Relaxed structures: amorphous Hf0.6Nd0.4O1.1N0.47 on 4H-SiC

The learned potential PET-MAD made the insulator by melting and quenching. DFT then relaxed each cell, the stacks only partly.

A periodic stack with two interfaces, and hydrogen caps where the channel is cut (C120H24Hf22N21Nd15O47Si120), relaxed in r2SCAN:
369
Lattice="9.2284 5.328 0 -9.2284 5.328 0 0 0 45.6677" pbc="T T T"
Si -3.083 5.28 0.004
Si 6.12 5.334 0.034
Si -6.155 5.356 -0.004
Si -1.511 8.028 0.026
Si -0.007 5.32 0.084
Si 4.636 7.953 0.118
C 0.003 1.784 0.49
C 3.077 1.801 0.588
C -7.669 4.431 0.601
C -4.623 4.438 0.614
C -1.548 4.414 0.617
C 1.531 4.437 0.633
C 4.589 4.436 0.634
C 7.703 4.462 0.604
C -3.047 7.08 0.593
C 0.029 7.121 0.605
C 3.086 7.073 0.648
C -3.051 1.774 0.673
Si -0.001 1.776 2.448
Si -3.063 1.774 2.528
Si 3.07 1.783 2.49
Si -4.616 4.444 2.518
Si -1.543 4.428 2.509
Si 1.54 4.434 2.516
Si 4.604 4.439 2.511
Si 7.697 4.447 2.496
Si -3.07 7.097 2.503
Si 0.009 7.113 2.509
Si 3.075 7.094 2.525
Si 1.539 9.766 2.492
C -1.538 0.888 3.142
C 1.538 0.888 3.142
C -6.152 3.552 3.142
C -3.076 3.552 3.142
C 0 3.552 3.142
C 3.076 3.552 3.142
C 6.152 3.552 3.142
C -4.614 6.216 3.142
C -1.538 6.216 3.142
C 1.538 6.216 3.142
C 4.614 6.216 3.142
C 0 8.88 3.142
Si -1.538 0.888 5.036
Si 1.538 0.888 5.036
Si -6.152 3.552 5.036
Si -3.076 3.552 5.036
Si 0 3.552 5.036
Si 3.076 3.552 5.036
Si 6.152 3.552 5.036
Si -4.614 6.216 5.036
Si -1.538 6.216 5.036
Si 1.538 6.216 5.036
Si 4.614 6.216 5.036
Si 0 8.88 5.036
C -3.076 1.776 5.666
C 0 1.776 5.666
C 3.076 1.776 5.666
C -7.69 4.44 5.666
C -4.614 4.44 5.666
C -1.538 4.44 5.666
C 1.538 4.44 5.666
C 4.614 4.44 5.666
C 7.69 4.44 5.666
C -3.076 7.104 5.666
C 0 7.104 5.666
C 3.076 7.104 5.666
Si -3.076 1.776 7.554
Si 0 1.776 7.554
Si 3.076 1.776 7.554
Si -7.69 4.44 7.554
Si -4.614 4.44 7.554
Si -1.538 4.44 7.554
Si 1.538 4.44 7.554
Si 4.614 4.44 7.554
Si 7.69 4.44 7.554
Si -3.076 7.104 7.554
Si 0 7.104 7.554
Si 3.076 7.104 7.554
C 0 0 8.178
C -4.614 2.664 8.178
C -1.538 2.664 8.178
C 1.538 2.664 8.178
C 4.614 2.664 8.178
C -6.152 5.328 8.178
C -3.076 5.328 8.178
C 0 5.328 8.178
C 3.076 5.328 8.178
C 6.152 5.328 8.178
C -1.538 7.992 8.178
C 1.538 7.992 8.178
Si 0 0 10.071
Si -4.614 2.664 10.071
Si -1.538 2.664 10.071
Si 1.538 2.664 10.071
Si 4.614 2.664 10.071
Si -6.152 5.328 10.071
Si -3.076 5.328 10.071
Si 0 5.328 10.071
Si 3.076 5.328 10.071
Si 6.152 5.328 10.071
Si -1.538 7.992 10.071
Si 1.538 7.992 10.071
C -3.076 1.776 10.702
C 0 1.776 10.702
C 3.076 1.776 10.702
C -7.69 4.44 10.702
C -4.614 4.44 10.702
C -1.538 4.44 10.702
C 1.538 4.44 10.702
C 4.614 4.44 10.702
C 7.69 4.44 10.702
C -3.076 7.104 10.702
C 0 7.104 10.702
C 3.076 7.104 10.702
H -3.076 1.776 11.772
H 0 1.776 11.772
H 3.076 1.776 11.772
H -7.69 4.44 11.772
H -4.614 4.44 11.772
H -1.538 4.44 11.772
H 1.538 4.44 11.772
H 4.614 4.44 11.772
H 7.69 4.44 11.772
H -3.076 7.104 11.772
H 0 7.104 11.772
H 3.076 7.104 11.772
H -3.076 1.776 15.632
H 0 1.776 15.632
H 3.076 1.776 15.632
H -7.69 4.44 15.632
H -4.614 4.44 15.632
H -1.538 4.44 15.632
H 1.538 4.44 15.632
H 4.614 4.44 15.632
H 7.69 4.44 15.632
H -3.076 7.104 15.632
H 0 7.104 15.632
H 3.076 7.104 15.632
C -3.076 1.776 16.702
C 0 1.776 16.702
C 3.076 1.776 16.702
C -7.69 4.44 16.702
C -4.614 4.44 16.702
C -1.538 4.44 16.702
C 1.538 4.44 16.702
C 4.614 4.44 16.702
C 7.69 4.44 16.702
C -3.076 7.104 16.702
C 0 7.104 16.702
C 3.076 7.104 16.702
Si 0 0 17.333
Si -4.614 2.664 17.333
Si -1.538 2.664 17.333
Si 1.538 2.664 17.333
Si 4.614 2.664 17.333
Si -6.152 5.328 17.333
Si -3.076 5.328 17.333
Si 0 5.328 17.333
Si 3.076 5.328 17.333
Si 6.152 5.328 17.333
Si -1.538 7.992 17.333
Si 1.538 7.992 17.333
C 0 0 19.227
C -4.614 2.664 19.227
C -1.538 2.664 19.227
C 1.538 2.664 19.227
C 4.614 2.664 19.227
C -6.152 5.328 19.227
C -3.076 5.328 19.227
C 0 5.328 19.227
C 3.076 5.328 19.227
C 6.152 5.328 19.227
C -1.538 7.992 19.227
C 1.538 7.992 19.227
Si -3.076 1.776 19.85
Si 0 1.776 19.85
Si 3.076 1.776 19.85
Si -7.69 4.44 19.85
Si -4.614 4.44 19.85
Si -1.538 4.44 19.85
Si 1.538 4.44 19.85
Si 4.614 4.44 19.85
Si 7.69 4.44 19.85
Si -3.076 7.104 19.85
Si 0 7.104 19.85
Si 3.076 7.104 19.85
C -3.076 1.776 21.738
C 0 1.776 21.738
C 3.076 1.776 21.738
C -7.69 4.44 21.738
C -4.614 4.44 21.738
C -1.538 4.44 21.738
C 1.538 4.44 21.738
C 4.614 4.44 21.738
C 7.69 4.44 21.738
C -3.076 7.104 21.738
C 0 7.104 21.738
C 3.076 7.104 21.738
Si -1.538 0.888 22.369
Si 1.538 0.888 22.369
Si -6.152 3.552 22.369
Si -3.076 3.552 22.369
Si 0 3.552 22.369
Si 3.076 3.552 22.369
Si 6.152 3.552 22.369
Si -4.614 6.216 22.369
Si -1.538 6.216 22.369
Si 1.538 6.216 22.369
Si 4.614 6.216 22.369
Si 0 8.88 22.369
C -1.538 0.888 24.262
C 1.538 0.888 24.262
C -6.152 3.552 24.262
C -3.076 3.552 24.262
C 0 3.552 24.262
C 3.076 3.552 24.262
C 6.152 3.552 24.262
C -4.614 6.216 24.262
C -1.538 6.216 24.262
C 1.538 6.216 24.262
C 4.614 6.216 24.262
C 0 8.88 24.262
Si -1.557 4.432 24.837
Si 1.546 4.427 24.849
Si 0.008 7.12 24.83
Si -0.01 1.765 24.91
Si -4.617 4.438 24.925
Si 4.619 4.445 24.924
Si 7.673 4.451 24.92
Si -6.151 7.085 24.889
Si -3.088 7.118 24.894
Si 3.092 7.113 24.919
Si 1.542 9.763 24.905
Si 6.16 7.096 24.977
C -1.578 4.456 26.728
C -0.023 1.766 26.781
C -4.612 4.438 26.834
C 1.528 4.414 26.822
C 4.582 4.44 26.814
C 7.665 4.448 26.804
C -6.154 7.057 26.762
C -3.086 7.143 26.764
C 0.036 7.12 26.76
C 3.094 7.115 26.825
C 1.532 9.743 26.785
C -3.056 1.778 26.941
Si -0.038 5.333 26.923
Si -1.519 8.001 27.342
Si 1.536 2.547 27.373
Si -6.175 5.293 27.432
Si -3.087 5.392 27.415
Si 3.087 5.351 27.43
Si -0.005 10.636 27.437
Si -4.593 2.673 27.541
Si 4.557 2.654 27.461
Si 1.572 7.997 27.471
Si -1.489 2.736 27.571
Si 6.103 5.289 27.613
O 1.605 2.505 28.999
O -2.981 5.533 29
O -1.333 7.927 28.966
O 0.043 10.609 29.033
O -6.275 5.198 29.099
O 2.915 5.37 29.073
O 1.598 7.957 29.133
N 4.468 2.606 29.161
O -4.714 2.727 29.203
N -1.284 3.086 29.228
N 5.986 5.099 29.349
Nd 0.763 4.447 29.751
Hf -3.023 8.365 30.03
Nd -1.352 0.995 30.421
Hf -6.144 3.613 30.373
Nd -6.266 7.031 30.71
Hf 4.004 5.022 30.814
Nd -2.57 4.505 30.907
Nd -0.062 7.619 31.045
O -2.337 7.037 31.404
N 2.337 3.95 31.505
O -4.951 4.958 31.56
O 5.118 3.615 31.716
O -1.344 9.494 31.685
N -0.379 5.004 31.818
O 0.587 1.586 31.905
N 1.822 8.669 31.96
O -2.27 2.352 32.155
O 4.138 6.466 32.172
Hf 0.662 3.489 32.694
Hf -2.573 8.462 33.135
Nd 0.475 10.355 33.282
Hf 5.809 6.858 33.481
Hf -4.797 5.213 33.663
O -3.346 6.627 33.818
O -0.629 7.967 33.822
Nd 2.603 7.487 33.974
N -6.626 5.722 34.124
N -4.503 3.234 34.151
N 6.159 4.779 34.226
Nd -1.088 5.783 34.57
N 0.63 3.867 34.668
N -2.47 1.846 35.319
N 3.745 5.969 35.5
Nd 2.802 3.789 35.605
N -8.928 5.421 35.673
O -4.591 5.222 35.98
Hf 5.664 5.389 36.145
Hf -3.617 3.351 36.158
Hf -6.913 5.344 36.176
O 0.592 6.428 36.203
O 2.27 8.558 36.222
O -2.135 7.089 36.334
Hf -0.769 1.6 36.437
O -1.782 4.217 36.515
Nd -0.415 8.528 36.73
O 3.071 1.837 36.866
O 5.051 3.641 36.913
Hf -3.977 6.917 37.071
Hf 2.849 6.842 37.279
Hf 0.032 4.79 37.417
O 7.343 5.715 37.553
O 2.14 4.769 37.654
N 4.836 7.508 37.685
O 0.172 2.714 37.922
O -7.576 5.366 38.282
N -0.581 5.82 38.934
N -4.064 6.148 38.917
O -0.254 8.526 38.974
Nd 2.163 2.287 39.077
O 2.294 7.532 39.113
Nd -2.832 1.672 39.615
Nd -5.456 4.178 39.756
Hf 0.439 10.172 39.902
Hf -2.359 5.671 40.048
Hf 0.62 6.975 40.218
O 8.118 5.839 40.538
N -2.943 3.808 40.602
N -7.142 5.62 40.984
O 2.093 3.391 41.209
O 0.4 8.727 41.427
O 2.142 6.158 41.508
N -0.444 5.645 41.578
O -2.969 6.861 41.594
O 5.467 6.68 41.767
N -5.493 3.473 41.97
Nd -5.843 7.256 42.515
Hf -3.342 3.331 42.618
Hf 1.217 4.655 42.556
Hf -7.433 4.342 42.748
Nd 7.507 4.802 42.659
Hf 3.596 6.895 42.686
Hf -1.667 6.34 43.024
N 0.18 10.494 43.823
O -1.804 2.717 43.895
O 1.634 2.921 43.904
O -3.054 5.13 43.951
O -6.182 5.441 44.009
O 2.868 5.36 43.972
O -4.472 8.004 44.042
O -1.459 8.047 44.016
O 1.848 7.953 43.977
O -0.079 5.33 44.109
O 6.006 5.364 44.106
O 4.684 7.86 44.163
Si -1.574 2.648 45.542
Si -9.184 5.313 45.52
Si 1.544 2.702 45.559
Si -4.58 8.004 45.645
Si 1.603 7.983 45.628
Si 3.051 5.308 45.652

A periodic stack with two interfaces, and hydrogen caps where the channel is cut (C120H24Hf22N21Nd15O47Si120), relaxed in r2SCAN:
369
Lattice="9.2284 5.328 0 -9.2284 5.328 0 0 0 44.9144" pbc="T T T"
Si 1.518 2.634 -0.004
Si 3.081 5.322 -0.001
Si 1.521 7.994 0.004
Si 6.115 5.3 0.065
Si 9.193 5.333 0.09
C -4.626 4.436 0.521
C -1.56 4.42 0.615
C 1.539 4.428 0.604
C 4.585 4.409 0.638
C -6.155 7.083 0.594
C -3.076 7.102 0.574
C -0.015 7.075 0.569
C 3.058 7.108 0.61
C 6.115 7.096 0.627
C 1.526 9.767 0.605
C -0.037 1.776 0.652
C -1.554 9.753 0.662
Si -0.007 1.778 2.523
Si -7.686 4.442 2.504
Si -4.617 4.441 2.47
Si -1.541 4.437 2.504
Si 1.54 4.437 2.502
Si 4.605 4.428 2.511
Si -6.149 7.097 2.483
Si -3.077 7.104 2.487
Si -0.004 7.095 2.497
Si 3.076 7.106 2.507
Si 6.143 7.106 2.513
Si -1.542 9.762 2.536
C -1.538 0.888 3.142
C 1.538 0.888 3.142
C -6.152 3.552 3.142
C -3.076 3.552 3.142
C 0 3.552 3.142
C 3.076 3.552 3.142
C 6.152 3.552 3.142
C -4.614 6.216 3.142
C -1.538 6.216 3.142
C 1.538 6.216 3.142
C 4.614 6.216 3.142
C 0 8.88 3.142
Si -1.538 0.888 5.036
Si 1.538 0.888 5.036
Si -6.152 3.552 5.036
Si -3.076 3.552 5.036
Si 0 3.552 5.036
Si 3.076 3.552 5.036
Si 6.152 3.552 5.036
Si -4.614 6.216 5.036
Si -1.538 6.216 5.036
Si 1.538 6.216 5.036
Si 4.614 6.216 5.036
Si 0 8.88 5.036
C -3.076 1.776 5.666
C 0 1.776 5.666
C 3.076 1.776 5.666
C -7.69 4.44 5.666
C -4.614 4.44 5.666
C -1.538 4.44 5.666
C 1.538 4.44 5.666
C 4.614 4.44 5.666
C 7.69 4.44 5.666
C -3.076 7.104 5.666
C 0 7.104 5.666
C 3.076 7.104 5.666
Si -3.076 1.776 7.554
Si 0 1.776 7.554
Si 3.076 1.776 7.554
Si -7.69 4.44 7.554
Si -4.614 4.44 7.554
Si -1.538 4.44 7.554
Si 1.538 4.44 7.554
Si 4.614 4.44 7.554
Si 7.69 4.44 7.554
Si -3.076 7.104 7.554
Si 0 7.104 7.554
Si 3.076 7.104 7.554
C 0 0 8.178
C -4.614 2.664 8.178
C -1.538 2.664 8.178
C 1.538 2.664 8.178
C 4.614 2.664 8.178
C -6.152 5.328 8.178
C -3.076 5.328 8.178
C 0 5.328 8.178
C 3.076 5.328 8.178
C 6.152 5.328 8.178
C -1.538 7.992 8.178
C 1.538 7.992 8.178
Si 0 0 10.071
Si -4.614 2.664 10.071
Si -1.538 2.664 10.071
Si 1.538 2.664 10.071
Si 4.614 2.664 10.071
Si -6.152 5.328 10.071
Si -3.076 5.328 10.071
Si 0 5.328 10.071
Si 3.076 5.328 10.071
Si 6.152 5.328 10.071
Si -1.538 7.992 10.071
Si 1.538 7.992 10.071
C -3.076 1.776 10.702
C 0 1.776 10.702
C 3.076 1.776 10.702
C -7.69 4.44 10.702
C -4.614 4.44 10.702
C -1.538 4.44 10.702
C 1.538 4.44 10.702
C 4.614 4.44 10.702
C 7.69 4.44 10.702
C -3.076 7.104 10.702
C 0 7.104 10.702
C 3.076 7.104 10.702
H -3.076 1.776 11.772
H 0 1.776 11.772
H 3.076 1.776 11.772
H -7.69 4.44 11.772
H -4.614 4.44 11.772
H -1.538 4.44 11.772
H 1.538 4.44 11.772
H 4.614 4.44 11.772
H 7.69 4.44 11.772
H -3.076 7.104 11.772
H 0 7.104 11.772
H 3.076 7.104 11.772
H -3.076 1.776 15.632
H 0 1.776 15.632
H 3.076 1.776 15.632
H -7.69 4.44 15.632
H -4.614 4.44 15.632
H -1.538 4.44 15.632
H 1.538 4.44 15.632
H 4.614 4.44 15.632
H 7.69 4.44 15.632
H -3.076 7.104 15.632
H 0 7.104 15.632
H 3.076 7.104 15.632
C -3.076 1.776 16.702
C 0 1.776 16.702
C 3.076 1.776 16.702
C -7.69 4.44 16.702
C -4.614 4.44 16.702
C -1.538 4.44 16.702
C 1.538 4.44 16.702
C 4.614 4.44 16.702
C 7.69 4.44 16.702
C -3.076 7.104 16.702
C 0 7.104 16.702
C 3.076 7.104 16.702
Si 0 0 17.333
Si -4.614 2.664 17.333
Si -1.538 2.664 17.333
Si 1.538 2.664 17.333
Si 4.614 2.664 17.333
Si -6.152 5.328 17.333
Si -3.076 5.328 17.333
Si 0 5.328 17.333
Si 3.076 5.328 17.333
Si 6.152 5.328 17.333
Si -1.538 7.992 17.333
Si 1.538 7.992 17.333
C 0 0 19.227
C -4.614 2.664 19.227
C -1.538 2.664 19.227
C 1.538 2.664 19.227
C 4.614 2.664 19.227
C -6.152 5.328 19.227
C -3.076 5.328 19.227
C 0 5.328 19.227
C 3.076 5.328 19.227
C 6.152 5.328 19.227
C -1.538 7.992 19.227
C 1.538 7.992 19.227
Si -3.076 1.776 19.85
Si 0 1.776 19.85
Si 3.076 1.776 19.85
Si -7.69 4.44 19.85
Si -4.614 4.44 19.85
Si -1.538 4.44 19.85
Si 1.538 4.44 19.85
Si 4.614 4.44 19.85
Si 7.69 4.44 19.85
Si -3.076 7.104 19.85
Si 0 7.104 19.85
Si 3.076 7.104 19.85
C -3.076 1.776 21.738
C 0 1.776 21.738
C 3.076 1.776 21.738
C -7.69 4.44 21.738
C -4.614 4.44 21.738
C -1.538 4.44 21.738
C 1.538 4.44 21.738
C 4.614 4.44 21.738
C 7.69 4.44 21.738
C -3.076 7.104 21.738
C 0 7.104 21.738
C 3.076 7.104 21.738
Si -1.538 0.888 22.369
Si 1.538 0.888 22.369
Si -6.152 3.552 22.369
Si -3.076 3.552 22.369
Si 0 3.552 22.369
Si 3.076 3.552 22.369
Si 6.152 3.552 22.369
Si -4.614 6.216 22.369
Si -1.538 6.216 22.369
Si 1.538 6.216 22.369
Si 4.614 6.216 22.369
Si 0 8.88 22.369
C -1.538 0.888 24.262
C 1.538 0.888 24.262
C -6.152 3.552 24.262
C -3.076 3.552 24.262
C 0 3.552 24.262
C 3.076 3.552 24.262
C 6.152 3.552 24.262
C -4.614 6.216 24.262
C -1.538 6.216 24.262
C 1.538 6.216 24.262
C 4.614 6.216 24.262
C 0 8.88 24.262
Si 3.082 1.788 24.84
Si -4.599 4.437 24.842
Si -0.008 1.78 24.896
Si -1.523 4.443 24.927
Si 1.536 4.438 24.945
Si 4.617 4.442 24.919
Si 7.683 4.436 24.909
Si -3.065 7.113 24.897
Si 0.006 7.1 24.942
Si 3.077 7.106 24.913
Si 6.155 7.096 24.905
Si 1.53 9.764 24.857
C -3.058 1.77 26.787
C 0.006 1.768 26.765
C -1.505 4.445 26.829
C 4.611 4.446 26.822
C -7.689 4.453 26.803
C -4.568 4.452 26.764
C -6.123 7.118 26.751
C -3.059 7.124 26.775
C 3.096 7.156 26.804
C -1.546 9.75 26.783
C 1.561 4.423 26.867
C 0.026 7.115 26.86
Si -6.122 5.333 26.996
Si 1.53 2.604 27.433
Si -4.564 2.676 27.401
Si -1.508 2.65 27.448
Si 6.155 5.315 27.444
Si 9.184 5.334 27.426
Si -3.021 5.375 27.422
Si -4.577 7.998 27.402
Si 3.093 5.397 27.51
Si -1.537 7.994 27.496
Si 1.561 8.012 27.495
Si 0.038 5.33 27.55
O 1.668 2.3 29.037
O -4.423 2.898 29.038
O 6.2 5.314 29.08
N 9.109 5.298 29.108
N -3.065 5.409 29.122
O -4.651 7.897 29.073
O -1.644 7.912 29.123
O 1.593 8.215 29.146
N -1.534 2.538 29.17
O 0.075 5.383 29.182
N 3.125 5.619 29.179
Hf -2.805 3.732 30.23
Hf 7.632 6.126 30.181
Nd 2.835 3.722 30.32
Nd -7.616 5.304 30.434
Hf -3.828 6.68 30.5
Nd 3.352 7.37 30.544
Nd -0.293 7.048 30.688
O -4.332 4.754 31.378
O -5.62 6.998 31.498
O -2.915 1.886 31.608
O -0.115 0.85 31.803
O -2.507 7.429 31.841
O 1.062 8.815 31.838
O -1.803 4.395 31.88
N 3.755 5.764 32.193
O 1.809 3.323 32.411
Nd -0.346 3.003 33
O 0.483 5.809 33.117
Hf 5.417 6.373 33.217
Hf -3.48 4.558 33.291
Hf 2.354 5.043 33.403
Hf 3.214 1.893 33.51
N 6.843 4.84 33.629
Nd 0.182 9.92 33.63
Hf -3.094 8.23 33.661
N -4.595 2.992 33.817
N 4.047 3.632 34.145
N -4.24 6.283 34.13
O 1.494 1.107 34.266
O -1.824 4.002 34.591
O 1.125 3.788 35.11
N 2.5 6.052 35.228
N -1.86 8.005 35.319
Nd -0.057 5.962 35.376
Hf 3.454 7.772 35.429
O 5.663 6.608 35.484
O -0.889 1.074 35.561
O 1.882 9.058 35.563
Hf 6.939 4.838 35.91
Hf 0.953 1.954 36.169
Hf 3.312 4.24 36.179
Hf -2.242 2.833 36.32
Nd -3.853 6.683 36.612
N 2.988 2.3 36.654
O 5.23 4.128 36.7
O -0.43 3.065 37.302
N -2.864 4.564 37.261
O 3.47 7.867 37.471
Hf -7.145 4.322 37.577
N 1.135 0.745 37.885
O 7.6 4.641 37.892
O 0.404 6.5 37.933
O -2.864 1.952 38.118
O 3.026 4.971 38.129
N -5.475 5.147 38.328
Hf -6.234 6.986 38.688
Hf -4.095 3.556 38.809
Nd -1.077 4.875 38.906
Hf 2.36 6.686 38.939
O -4.304 7.633 38.921
Nd 5.373 4.727 39.048
Nd -0.805 1.376 39.233
Nd -0.685 8.329 39.227
O 1.599 8.647 39.228
O 4.056 7.361 40.023
N -3.195 4.305 40.422
O 2.235 1.918 40.546
O -0.353 3.402 40.538
O -2.444 8.823 40.642
N -1.292 6.379 40.736
O 6.573 6.084 40.813
O 1.556 6.487 40.822
O 0.017 10.376 40.779
O 4.042 4.663 40.871
Nd -3.641 6.916 41.391
Nd 1.947 4.116 41.662
Nd 2.958 8.74 41.664
Hf -1.738 4.167 41.97
Hf 7.575 4.716 42.047
Hf 4.818 6.076 42.048
Hf 1.4 0.927 42.176
Hf -0.012 6.853 42.214
N -6.321 5.273 43.034
N -0.059 5.135 43.121
N 1.426 2.542 43.23
O -2.967 5.342 43.192
O -4.573 7.914 43.203
O 4.492 7.852 43.166
O 1.475 7.977 43.243
O -1.42 8.121 43.202
O -1.711 2.675 43.267
N 6.105 5.264 43.293
O 3.172 5.406 43.264
O 9.12 5.357 43.344
Si -6.176 5.334 44.779
Si -4.631 7.973 44.815
Si -1.581 2.639 44.908
Si -0.012 5.249 44.875
Si -3.071 5.331 44.852
Si -1.547 8.007 44.905
Si 4.591 7.971 44.865
